Relaxed structures: amorphous SiO2/HfO2 with an oxide layer of 75% Nd and 25% V

Each slab has the added oxide between SiO2 below and HfO2 above. Learned potentials melted, quenched and relaxed it. DFT then relaxed only its middle, for up to 12 steps.

A slab (Hf24Nd6O110Si24V2), relaxed in r2SCAN:
166
Lattice="10.5 0 0 0 10.5 0 0 0 29" pbc="T T F"
O 6.88 1.986 5.02
O 9.453 3.037 5.01
O 0.9 5.006 5.114
O 8.8 5.603 5.234
O 7.811 8.13 5.255
O 8.746 0.333 5.393
O 3.539 5.602 5.411
O 6.226 5.941 5.513
Si 8.409 1.913 5.596
Si 9.922 4.499 5.63
O 1.839 7.519 5.624
O 4.389 0.881 5.673
O 4.967 3.49 5.719
Si 5.539 1.998 5.943
Si 2.026 5.938 5.877
Si 7.684 6.596 5.857
O 10.185 8.838 5.943
O 2.057 10.131 5.925
Si 4.941 5.082 6.03
Si 8.664 9.329 6.003
Si 1.22 8.806 6.367
Si 3.386 0.126 6.714
O 8.416 2.32 7.167
O 10.035 4.465 7.259
O 3.985 9.291 7.4
O 5.978 1.661 7.489
O 1.813 5.718 7.478
O 7.998 6.759 7.471
O 8.048 9.364 7.524
O 4.933 5.23 7.633
O 3.024 1.074 7.957
O 1.264 8.725 7.988
O 1.68 3.224 8.056
Si 0.859 4.606 8.173
O 5.887 7.891 8.182
Si 7.259 2.281 8.283
Si 7.469 8.053 8.323
Si 4.512 8.521 8.701
Si 2.81 2.387 8.853
O 6.77 3.717 8.852
Si 5.283 4.353 8.93
O 4.191 3.182 9.028
O 9.904 10.255 9.063
O 3.571 7.297 9.176
Si 0.677 9.286 9.395
O 7.883 1.459 9.531
O 0.379 4.819 9.678
O 7.825 8.114 9.864
O 4.738 9.387 10.088
Si 9.123 0.651 10.164
O 5.152 5.358 10.188
O 1.662 10.188 10.308
O 2.354 2.096 10.369
Si 3.899 6.349 10.448
O 0.206 8.112 10.388
O 2.607 5.509 10.788
O 10.279 1.494 10.927
Si 1.37 1.076 11.149
Si 1.104 5.047 11.095
O 8.497 10.201 11.346
Si 7.829 8.708 11.354
O 4.265 7.301 11.712
Si 4.803 8.876 11.652
O 0.241 6.119 11.888
Si 10.412 7.681 11.941
O 6.386 8.761 12.045
O 1.243 3.8 12.082
O 8.786 7.762 12.209
O 5.529 1.439 12.383
O 1.627 0.957 12.729
O 7.57 3.535 12.834
O 3.981 9.533 12.825
O 0.576 8.472 13.154
V 6.59 2.162 13.43
Nd 3.641 1.062 13.885
Hf 1.286 4.071 13.999
Nd 9.936 10.484 13.975
O 7.696 1.065 14.099
O 10.157 2.689 14.101
V 8.835 3.818 14.095
O 9.694 5.251 14.139
O 1.718 5.928 14.187
Nd 3.521 7.295 14.484
O 3.008 3.309 14.592
O 5.536 2.534 14.733
O 5.431 5.798 14.793
O 8.83 8.702 15.03
Nd 10.499 7.199 15.401
O 5.027 8.983 15.518
O 8.02 3.74 15.582
Nd 6.964 7.493 15.619
Hf 4.624 4.215 15.786
O 2.058 8.397 15.867
O 10.037 0.754 15.986
O 3.63 0.743 16.246
O 3.317 5.658 16.321
Nd 8.09 1.538 16.602
O 8.65 6.22 16.649
Si 4.683 10.055 16.692
O 6.169 0.11 17.218
O 6.01 3.702 17.342
O 3.559 3.345 17.414
O 6.202 6.547 17.59
O 0.922 6.732 17.644
O 1.097 3.457 17.727
Hf 2.258 8.498 17.836
Hf 2.281 1.704 17.896
Hf 7.627 4.957 17.865
O 1.316 10.333 17.897
O 4.077 9.392 18.025
O 8.691 3.149 18.119
Hf 2.471 5.136 18.085
O 8.494 0.42 18.713
O 3.319 7.019 18.671
O 9.188 8.486 18.909
Hf 4.95 3.176 19.141
Hf 10.302 10.176 19.249
Hf 6.662 10.317 19.159
O 3.544 1.716 19.311
Hf 10.267 3.502 19.254
O 9.056 5.285 19.293
Hf 5.179 6.673 19.284
Hf 10.221 6.889 19.286
O 3.926 4.864 19.455
O 0.711 1.631 19.6
O 6.298 1.656 19.747
O 6.418 4.989 19.691
O 1.084 5.093 19.744
O 1.124 8.527 19.725
O 6.288 8.437 19.756
O 5.119 3.297 21.387
O 10.368 3.292 21.378
O 5.119 6.797 21.385
O 10.367 6.795 21.378
O 5.12 10.299 21.386
O 10.37 10.297 21.382
O 2.399 3.298 21.573
O 7.648 3.299 21.58
O 2.399 6.796 21.578
O 7.649 6.8 21.585
O 2.4 10.296 21.577
O 7.65 10.301 21.58
Hf 1.285 1.546 21.859
Hf 6.534 1.55 21.869
Hf 1.286 5.045 21.86
Hf 6.536 5.049 21.87
Hf 1.286 8.546 21.862
Hf 6.537 8.551 21.868
Hf 3.87 3.296 22.969
Hf 9.124 3.296 22.967
Hf 3.873 6.796 22.97
Hf 9.126 6.797 22.97
Hf 3.872 10.296 22.969
Hf 9.124 10.299 22.969
O 5.17 1.547 23.346
O 10.422 1.547 23.338
O 5.171 5.048 23.345
O 10.422 5.045 23.335
O 5.17 8.546 23.342
O 10.422 8.542 23.338
O 2.727 1.549 23.385
O 7.979 1.55 23.394
O 2.727 5.046 23.391
O 7.981 5.048 23.396
O 2.728 8.547 23.392
O 7.98 8.553 23.395

A slab (Hf24Nd6O110Si24V2), relaxed in r2SCAN:
166
Lattice="10.5 0 0 0 10.5 0 0 0 30" pbc="T T F"
O 8.882 0.385 5.199
O 0.942 1.291 5.293
O 3.593 0.827 5.427
O 0.524 9.231 5.422
O 6.196 0.616 5.512
O 0.556 6.672 5.654
Si 10.387 0.167 5.779
O 2.601 3.229 5.935
Si 7.65 1.052 6.045
Si 2.325 1.642 6.036
O 7.774 2.646 5.992
O 9.667 4.363 6.151
O 2.803 8.039 6.159
O 5.389 7.23 6.342
Si 1.197 8.036 6.275
Si 4.857 0.524 6.41
O 7.023 5.058 6.415
O 4.294 5.002 6.746
Si 0.125 5.529 6.72
Si 8.195 3.984 6.772
Si 5.708 5.776 7.003
Si 4.173 8.086 7.019
O 4.696 9.592 7.112
Si 2.924 4.26 7.15
O 10.269 0.291 7.39
O 1.544 5.079 7.38
O 7.701 0.554 7.597
O 2.305 1.253 7.639
O 4.858 1.587 7.668
O 9.619 6.216 7.814
O 0.794 8.129 7.872
O 8.791 8.791 8.294
Si 8.999 10.402 8.3
O 8.339 3.732 8.368
Si 3.509 1.893 8.546
O 3.883 7.493 8.513
O 3.242 3.494 8.555
O 5.988 5.991 8.591
Si 9.894 7.629 8.55
Si 5.058 6.94 9.513
O 9.301 0.448 9.773
Si 7.561 3.902 9.816
O 5.998 3.694 9.926
O 3.737 1.438 10.053
O 10.042 7.165 10.109
O 5.942 8.158 10.112
O 8.171 5.243 10.541
O 8.005 2.567 10.735
O 4.378 6.251 10.743
Si 9.211 1.518 10.961
O 0.062 2.347 11.22
Si 9.398 6.081 11.194
Nd 2.526 5.4 11.335
Nd 5.309 2.19 11.454
O 0.063 4.907 11.499
Si 5.92 8.47 11.69
O 6.91 9.741 11.762
O 8.931 0.74 12.332
O 4.441 8.901 12.309
Si 0.145 3.488 12.389
O 4.115 4.004 12.367
O 2.073 7.395 12.474
O 9.233 6.851 12.559
O 6.441 7.271 12.649
O 1.73 3.537 12.72
Si 7.643 0.026 12.992
Si 3.355 8.027 13.224
O 6.477 0.994 13.53
O 3.649 1.737 13.475
Si 3.18 3.261 13.469
O 9.762 3.295 13.687
O 4.21 6.802 13.922
Nd 10.488 8.117 13.886
Si 5.829 6.982 14.126
O 8.366 9.557 14.059
O 2.923 9.016 14.425
O 6.465 5.671 14.797
Nd 4.578 0.191 14.856
O 3.021 4.008 14.863
O 6.015 8.318 15.05
O 1.022 6.802 15.378
O 9.025 7.659 15.845
Nd 9.44 2.854 15.898
O 0.679 9.428 15.891
Hf 7.687 9.156 15.964
Si 6.866 5.056 16.247
O 6.372 3.484 16.297
O 8.496 4.916 16.344
O 9.002 0.371 16.449
O 6.221 0.024 16.484
O 0.579 4.386 16.531
O 0.889 1.492 16.552
Hf 10.152 6.239 16.748
Nd 2.699 7.971 16.685
O 3.944 2.424 16.801
Hf 2.59 4.165 16.755
V 0.128 0.029 16.974
O 3.712 10.101 17.035
O 3.573 5.792 17.257
O 6.31 5.905 17.473
V 5.644 2.604 17.743
O 7.322 8.662 17.916
O 1.09 6.951 18.027
Hf 2.898 1.161 18.11
O 7.146 1.819 18.16
Hf 5.612 9.831 18.272
O 1.371 10.151 18.301
O 1.972 3.049 18.398
O 4.648 8.052 18.479
O 5.32 3.883 18.709
O 9.078 6.465 18.692
O 4.795 1.17 18.825
Hf 4.884 6.145 18.887
O 9.464 3.092 18.951
O 9.396 10.087 19.028
Hf 8.35 8.248 19.629
Hf 8.378 1.38 19.758
Hf 8.559 4.821 19.805
O 2.93 5.338 19.861
Hf 0.864 3.001 20.044
Hf 1.235 6.649 19.986
O 6.886 10.091 20.037
O 2.394 1.223 20.094
O 6.864 6.503 20.071
O 2.363 8.399 20.12
Hf 0.787 9.946 20.219
O 7.316 3.177 20.355
O 0.061 4.909 20.381
O 10.309 8.149 20.408
O 10.368 1.332 20.558
O 4.562 6.649 21.179
O 4.481 3.117 21.332
O 4.47 10.117 21.32
O 7.928 8.353 21.718
O 7.937 1.224 21.779
Hf 3.539 1.366 21.848
O 1.988 3.219 21.814
Hf 3.537 4.878 21.845
O 8.051 5.043 21.766
O 2.09 6.592 21.94
Hf 3.501 8.388 21.858
O 1.994 10.094 21.938
Hf 6.438 6.625 22.15
Hf 6.439 3.121 22.15
Hf 6.439 10.122 22.153
O 5.549 1.372 22.775
O 10.024 3.112 22.807
O 5.55 4.872 22.768
O 10.023 6.618 22.809
O 5.548 8.372 22.777
O 10.023 10.116 22.818
Hf 8.961 1.37 23.523
Hf 8.962 4.87 23.51
Hf 8.961 8.37 23.519
O 2.601 1.368 23.696
Hf 1.274 3.117 23.743
O 2.603 4.872 23.695
Hf 1.276 6.619 23.745
O 2.605 8.37 23.706
Hf 1.276 10.116 23.748
O 7.747 3.12 23.869
O 7.745 6.614 23.865
O 7.744 10.116 23.876
O 0.235 1.37 24.592
O 0.236 4.865 24.583
O 0.234 8.365 24.59

A slab (Hf24Nd6O110Si24V2), relaxed in r2SCAN:
166
Lattice="10.5 0 0 0 10.5 0 0 0 30" pbc="T T F"
O 8.595 2.858 5.405
O 0.786 3.398 5.581
O 10.207 0.818 5.669
O 5.875 2.416 5.726
O 2.65 5.409 5.743
O 3.262 2.797 5.879
O 1.741 9.798 5.945
Si 10.053 2.413 6.007
O 3.583 8.041 5.953
O 4.184 0.282 6.165
Si 7.246 3.088 6.306
Si 2.167 3.931 6.284
Si 4.482 1.883 6.41
O 9.866 8.601 6.363
O 5.073 6.066 6.517
Si 3.209 9.513 6.54
Si 0.245 10.005 6.479
O 7.181 4.684 6.588
Si 3.532 6.531 6.557
O 7.477 7.368 6.554
Si 6.567 6.095 7.091
Si 8.673 8.107 7.387
O 10.048 2.59 7.617
O 7.49 2.323 7.715
O 2.063 4.099 7.919
O 4.572 2.184 7.999
O 2.935 6.519 8.077
O 3.147 9.309 8.143
O 0.291 10.341 8.069
O 8.343 9.506 8.182
Si 8.811 2.454 8.637
O 6.499 6.269 8.712
O 8.938 7.068 8.656
Si 2.335 5.307 8.989
Si 9.527 10.202 9.079
Si 4.891 1.706 9.496
O 8.788 3.786 9.494
O 4.832 0.1 9.592
O 9.036 1.158 9.586
O 0.948 5.68 9.734
Si 7.683 6.763 9.716
Si 3.551 9.593 9.689
O 6.361 2.144 10.063
O 3.37 5.007 10.212
O 4.139 8.271 10.427
O 9.938 9.359 10.353
O 7.341 8.165 10.485
O 3.863 2.353 10.561
O 2.396 10.218 10.652
O 7.846 5.621 10.879
Si 8.63 4.201 11.032
Si 0.544 5.709 11.307
Si 6.853 1.853 11.581
O 10.176 7.036 11.554
O 7.242 0.261 11.677
O 10.071 4.475 11.686
O 8.116 2.861 11.847
Si 3.341 5.229 11.831
Si 10.103 8.598 11.763
Si 7.193 9.104 11.799
Si 4.329 8.078 12.049
Si 4.076 2.305 12.185
O 1.824 5.644 12.261
O 4.281 6.467 12.281
Si 2.325 10.296 12.363
O 5.817 8.667 12.509
O 5.689 2.289 12.605
O 8.678 8.981 12.57
O 0.749 9.295 12.592
O 3.787 0.785 12.721
O 3.631 3.837 12.654
O 3.16 8.892 12.792
O 1.384 1.148 12.896
Nd 9.6 0.719 13.289
O 5.981 5.031 13.911
O 7.793 1.207 14.512
O 7.847 7.274 14.525
V 7.155 5.739 14.889
Nd 5.449 0.983 15.091
O 8.418 4.634 15.132
O 3.37 2.26 15.152
O 10.367 0.072 15.297
O 2.722 9.764 15.323
Hf 1.776 1.175 15.586
Nd 4.314 4.5 15.585
O 3.3 6.812 15.632
O 0.758 7.602 15.593
V 2.314 8.142 15.874
Nd 8.52 8.905 15.913
O 0.481 2.602 16.086
Nd 8.567 2.596 16.167
O 5.976 2.901 16.206
O 6.381 9.787 16.213
O 6.119 5.991 16.273
O 2.007 0.957 17.611
O 2.128 8.356 17.675
O 2.057 4.37 17.757
Nd 0.692 6.24 17.778
O 9.909 8.404 17.842
O 4.787 0.972 17.933
O 7.383 1.269 17.867
O 9.843 4.301 17.921
O 7.378 7.951 17.874
O 4.675 4.564 17.982
O 9.999 1.047 18.101
O 7.22 4.506 18.089
O 4.829 8.046 18.1
Hf 0.77 2.823 18.198
Hf 6.05 9.748 18.196
Hf 6.021 2.818 18.312
Hf 6.087 6.299 18.323
Hf 0.714 9.893 18.389
Hf 3.457 1.024 19.483
Hf 3.299 4.554 19.459
O 2.283 6.358 19.46
Hf 3.415 8.04 19.516
Hf 8.658 8.03 19.521
Hf 8.594 1.112 19.572
O 2.242 2.692 19.639
Hf 8.621 4.541 19.564
O 7.524 9.822 19.613
O 2.241 9.831 19.725
O 7.475 6.332 19.815
O 9.98 6.346 19.839
O 4.732 2.764 19.938
O 7.462 2.796 19.869
O 10.041 2.821 19.977
O 4.745 6.267 19.968
O 4.772 9.836 19.968
O 10.044 9.772 20.025
O 3.621 1.05 21.642
O 8.871 1.055 21.636
O 3.617 4.553 21.64
O 8.866 4.555 21.637
O 8.869 8.047 21.64
O 3.62 8.053 21.643
O 0.897 1.048 21.838
O 6.148 1.05 21.829
O 0.895 4.55 21.842
O 6.144 4.55 21.83
O 0.896 8.043 21.841
O 6.146 8.05 21.831
Hf 5.031 2.799 22.121
Hf 10.282 2.799 22.124
Hf 5.03 6.299 22.119
Hf 10.28 6.296 22.13
Hf 5.03 9.8 22.124
Hf 10.284 9.797 22.123
Hf 2.368 1.047 23.227
Hf 7.618 1.05 23.219
Hf 2.369 4.547 23.228
Hf 7.615 4.549 23.221
Hf 2.368 8.046 23.23
Hf 7.615 8.048 23.222
O 3.661 2.799 23.593
O 6.467 2.799 23.647
O 8.909 2.801 23.592
O 3.664 6.299 23.596
O 6.468 6.3 23.645
O 8.909 6.298 23.601
O 3.661 9.802 23.599
O 6.469 9.8 23.648
O 8.909 9.802 23.59
O 1.219 2.798 23.654
O 1.221 6.297 23.66
O 1.219 9.796 23.652

A slab (Hf24Nd6O110Si24V2), relaxed in r2SCAN:
166
Lattice="10.5 0 0 0 10.5 0 0 0 30" pbc="T T F"
O 2.804 2.815 5.488
O 8.186 3.61 5.469
O 5.684 2.677 5.635
O 4.209 0.537 5.698
O 9.304 6.249 5.725
O 0.268 4.088 5.809
O 7.726 0.898 5.853
O 0.856 7.983 5.91
Si 4.201 2.12 6.061
Si 7.235 2.443 6.143
Si 9.264 4.665 6.142
O 6.186 9.282 6.131
O 3.549 8.567 6.218
O 8.827 8.846 6.152
Si 1.425 3.113 6.379
Si 9.853 7.605 6.462
Si 4.667 9.713 6.519
Si 7.643 9.903 6.544
O 0.707 1.694 6.773
Si 2.077 8.446 6.894
O 1.689 9.894 7.498
O 4.124 2.274 7.666
O 8.797 4.752 7.697
O 7.365 2.613 7.766
O 1.978 3.761 7.764
Si 0.971 0.713 8.056
O 2.145 7.383 8.127
O 10.065 7.369 8.088
O 4.688 10.034 8.108
O 7.71 10.076 8.155
Si 2.926 2.761 8.633
Si 7.881 3.848 8.683
O 10.11 0.345 8.819
O 1.993 1.491 9.063
Si 0.854 7.152 9.091
O 6.642 4.608 9.358
Si 8.656 0.021 9.461
O 9.032 3.392 9.667
Si 4.759 9.793 9.716
O 3.628 3.55 9.818
O 0.937 5.646 9.756
O 6.008 8.828 10.067
O 8.544 9.117 10.318
O 4.917 0.784 10.37
O 0.648 8.118 10.38
O 8.445 1.246 10.564
O 3.567 9.061 10.581
Si 6.678 5.148 10.886
O 7.281 6.659 10.865
Si 7.262 8.3 10.906
Si 8.886 2.856 11.185
Si 3.872 3.998 11.334
Si 0.957 5.02 11.252
O 5.153 5.011 11.455
O 10.416 3.794 11.586
O 7.735 4.168 11.68
O 2.466 4.685 11.775
Si 4.812 1.17 11.951
Si 0.574 7.942 11.997
O 4.197 2.662 12.2
O 0.457 6.28 12.246
Si 3.44 9.038 12.242
O 6.332 1.151 12.497
O 7.217 8.607 12.496
O 1.868 8.69 12.575
O 3.841 0.088 12.666
O 8.806 2.33 12.79
O 9.807 8.514 12.807
O 4.282 8.021 13.136
Si 7.598 1.436 13.457
Si 8.415 8.912 13.548
Nd 9.391 4.732 13.688
O 8.289 0.012 13.894
O 0.847 3.776 14.493
O 7.049 2.051 14.812
O 8.184 8.217 14.962
O 7.773 4.681 15.127
Nd 4.137 7.518 15.332
O 2.955 5.357 15.412
O 10.485 6 15.517
V 1.282 4.905 15.658
O 4.435 10.029 15.788
Nd 6.97 10.347 16.24
O 2.387 8.643 16.268
Nd 3.862 3.128 16.405
O 2.347 1.13 16.623
Hf 7.405 3.182 16.613
Nd 7.896 6.495 16.595
O 5.927 8.056 16.764
V 3.102 10.083 16.826
O 5.639 1.692 16.929
O 5.667 4.516 16.9
O 8.525 1.512 16.964
O 1.3 4.029 17.164
O 8.746 4.479 17.519
Nd 0.137 1.143 18.045
O 4.078 10.038 18.436
O 9.33 6.769 18.538
O 1.55 9.739 18.453
O 9.348 9.709 18.502
O 1.347 6.596 18.595
O 6.612 10.084 18.568
O 6.798 3.043 18.719
O 4.086 3.061 18.665
Hf 10.48 4.915 18.675
O 4.194 6.508 18.655
O 6.71 6.473 18.663
Hf 5.54 8.21 18.869
Hf 5.572 1.34 18.997
Hf 5.549 4.799 19.016
O 10.017 3.002 19.111
Hf 0.268 8.264 19.064
O 1.786 1.351 19.917
O 1.704 4.609 20.01
Hf 2.785 6.469 20.094
Hf 2.787 10.017 20.133
Hf 8.31 2.979 20.194
Hf 8.085 6.53 20.226
Hf 8.154 10.052 20.15
Hf 2.81 2.991 20.259
O 6.969 8.297 20.332
O 7.008 1.288 20.403
O 7.003 4.765 20.465
O 1.708 8.266 20.521
O 4.238 8.362 20.512
O 9.456 1.126 20.636
O 4.255 1.21 20.599
O 4.216 4.781 20.635
O 9.522 4.963 20.567
O 9.501 8.267 20.678
O 3.093 3.015 22.282
O 8.344 3.023 22.285
O 3.099 6.521 22.281
O 8.347 6.519 22.287
O 3.097 10.026 22.285
O 8.348 10.019 22.286
O 0.372 3.02 22.481
O 5.622 3.018 22.479
O 0.374 6.518 22.475
O 5.625 6.521 22.483
O 0.374 10.019 22.483
O 5.626 10.02 22.477
Hf 4.507 1.268 22.769
Hf 9.76 1.269 22.77
Hf 4.511 4.769 22.765
Hf 9.758 4.769 22.77
Hf 4.512 8.271 22.767
Hf 9.76 8.268 22.77
Hf 1.845 3.018 23.869
Hf 7.093 3.018 23.869
Hf 1.846 6.517 23.864
Hf 7.097 6.519 23.872
Hf 1.846 10.019 23.871
Hf 7.095 10.019 23.869
O 3.139 1.271 24.245
O 8.387 1.271 24.24
O 3.14 4.768 24.235
O 8.39 4.771 24.245
O 3.14 8.271 24.237
O 8.39 8.269 24.243
O 0.697 1.27 24.297
O 5.946 1.268 24.296
O 0.699 4.772 24.295
O 5.948 4.769 24.294
O 0.699 8.266 24.296
O 5.949 8.273 24.297

A slab (Hf24Nd6O110Si24V2), relaxed in r2SCAN:
166
Lattice="10.5 0 0 0 10.5 0 0 0 29" pbc="T T F"
O 7.322 1.73 5.138
O 6.641 9.567 5.218
O 9.236 10.458 5.247
O 7.495 7.1 5.404
O 0.609 8.67 5.363
O 7.77 4.581 5.456
O 1.306 0.767 5.606
Si 7.697 0.242 5.69
O 10.034 6.24 5.669
O 4.83 7.526 5.806
O 2.22 6.694 5.863
Si 6.352 8.117 5.95
Si 0.179 10.134 5.901
Si 7.357 3.101 6.045
Si 8.454 5.959 6.046
O 3.028 2.708 6.077
O 4.219 4.967 6.166
Si 0.727 7.261 6.164
Si 3.73 6.478 6.43
O 5.844 3.1 6.662
Si 1.938 1.7 6.779
Si 4.263 3.494 6.833
O 8.655 2.882 6.973
O 7.672 0.173 7.324
O 6.643 8.289 7.533
O 0.143 10.117 7.531
O 0.671 2.4 7.579
O 8.443 6.073 7.679
O 0.541 7.594 7.764
O 2.887 0.908 7.865
O 3.634 6.554 8.028
Si 9.725 2.888 8.161
Si 7.491 9.409 8.333
O 3.903 3.24 8.425
Si 0.024 8.908 8.612
O 10.012 4.357 8.795
O 8.895 8.798 8.808
Si 3.645 1.752 9.006
Si 8.848 5.433 9.112
O 5.08 1.14 9.291
O 9.35 1.977 9.433
Si 4.012 6.824 9.549
O 6.775 9.829 9.732
O 5.362 6.01 9.944
O 0.883 9.097 9.927
O 7.584 4.815 9.973
O 4.207 8.344 10.008
O 9.58 6.479 10.066
O 2.773 1.768 10.36
Si 6.042 0.639 10.461
O 2.83 6.321 10.538
O 7.155 1.751 10.78
Si 8.769 1.766 10.915
Si 6.312 5.144 10.974
O 9.175 0.241 11.29
O 1.802 4.07 11.26
Nd 6.099 8.248 11.482
O 5.58 3.814 11.572
Si 9.802 6.713 11.637
Nd 2.355 8.774 11.573
O 5.319 0.04 11.745
Si 2.324 2.594 11.654
Si 2.129 5.566 11.798
O 9.142 8.147 11.847
O 9.14 2.903 12.03
O 0.909 6.683 11.968
O 6.504 6.131 12.219
O 1.087 1.804 12.33
O 9.207 5.498 12.512
Si 9.262 9.702 12.536
O 3.571 2.616 12.744
O 4.376 8.292 12.919
Si 5.131 3.228 13.032
O 2.955 5.562 13.134
O 7.685 9.349 13.129
O 0.308 9.434 13.051
Si 9.558 4.054 13.182
O 2.48 10.425 13.349
V 0.924 0.623 13.641
O 6.076 1.994 13.557
O 9.297 0.62 13.786
O 0.508 4.069 13.847
Nd 4.597 10.426 14.197
O 4.93 4.19 14.276
O 8.487 3.747 14.391
Nd 4.631 6.546 14.432
Hf 7.857 1.825 14.523
Nd 2.525 3.591 14.944
V 7.655 9.017 14.869
O 1.043 1.384 15.07
O 6.71 7.699 15.062
O 6.852 10.457 15.305
O 3.71 1.507 15.714
O 4.105 8.603 15.668
O 9.155 8.718 15.662
O 3.215 5.518 16.022
O 8.062 2.076 16.434
Nd 9.143 5.055 17.08
O 2.491 3.338 17.383
O 0.16 6.797 17.409
O 5.315 6.629 17.496
O 10.238 3.158 17.626
Hf 4.221 8.564 17.561
Hf 9.555 8.556 17.621
O 0.095 10.412 17.551
O 5.293 10.452 17.565
Hf 3.815 1.564 17.65
O 5.021 3.323 17.655
Hf 3.772 5.098 17.827
Hf 9.174 1.387 17.893
O 8.136 7.237 18.11
O 2.851 9.978 18.068
O 8.181 9.959 18.252
O 2.919 7.196 18.355
O 7.505 4.771 18.571
Hf 1.195 3.309 19.041
Hf 1.184 6.63 19.15
Hf 6.517 6.612 19.051
Hf 6.462 10.462 19.132
O 2.395 1.653 19.227
O 7.637 1.763 19.155
Hf 6.311 3.294 19.161
Hf 1.295 10.45 19.166
O 2.384 4.953 19.314
O 0.22 8.544 19.51
O 5.566 8.534 19.456
O 5.126 1.537 19.622
O 10.401 1.518 19.644
O 10.381 5.045 19.568
O 5.175 5.057 19.652
O 1.128 3.289 21.266
O 6.376 3.294 21.259
O 1.129 6.795 21.265
O 6.377 6.79 21.257
O 1.129 10.291 21.269
O 6.378 10.291 21.259
O 3.847 3.292 21.451
O 9.102 3.293 21.459
O 3.851 6.792 21.459
O 9.1 6.795 21.454
O 3.85 10.295 21.452
O 9.103 10.292 21.459
Hf 4.967 1.544 21.738
Hf 4.964 5.042 21.741
Hf 10.214 5.045 21.744
Hf 4.967 8.544 21.739
Hf 10.219 8.542 21.75
Hf 10.218 1.543 21.751
Hf 2.381 3.29 22.849
Hf 7.628 3.292 22.845
Hf 2.381 6.792 22.849
Hf 7.628 6.792 22.844
Hf 7.631 10.291 22.845
Hf 2.385 10.292 22.85
O 1.086 1.543 23.227
O 6.335 1.545 23.212
O 1.083 5.046 23.217
O 6.33 5.043 23.216
O 1.089 8.541 23.224
O 6.335 8.543 23.213
O 3.53 1.542 23.268
O 8.775 1.542 23.272
O 3.525 5.038 23.269
O 8.773 5.045 23.268
O 3.531 8.545 23.268
O 8.777 8.54 23.272
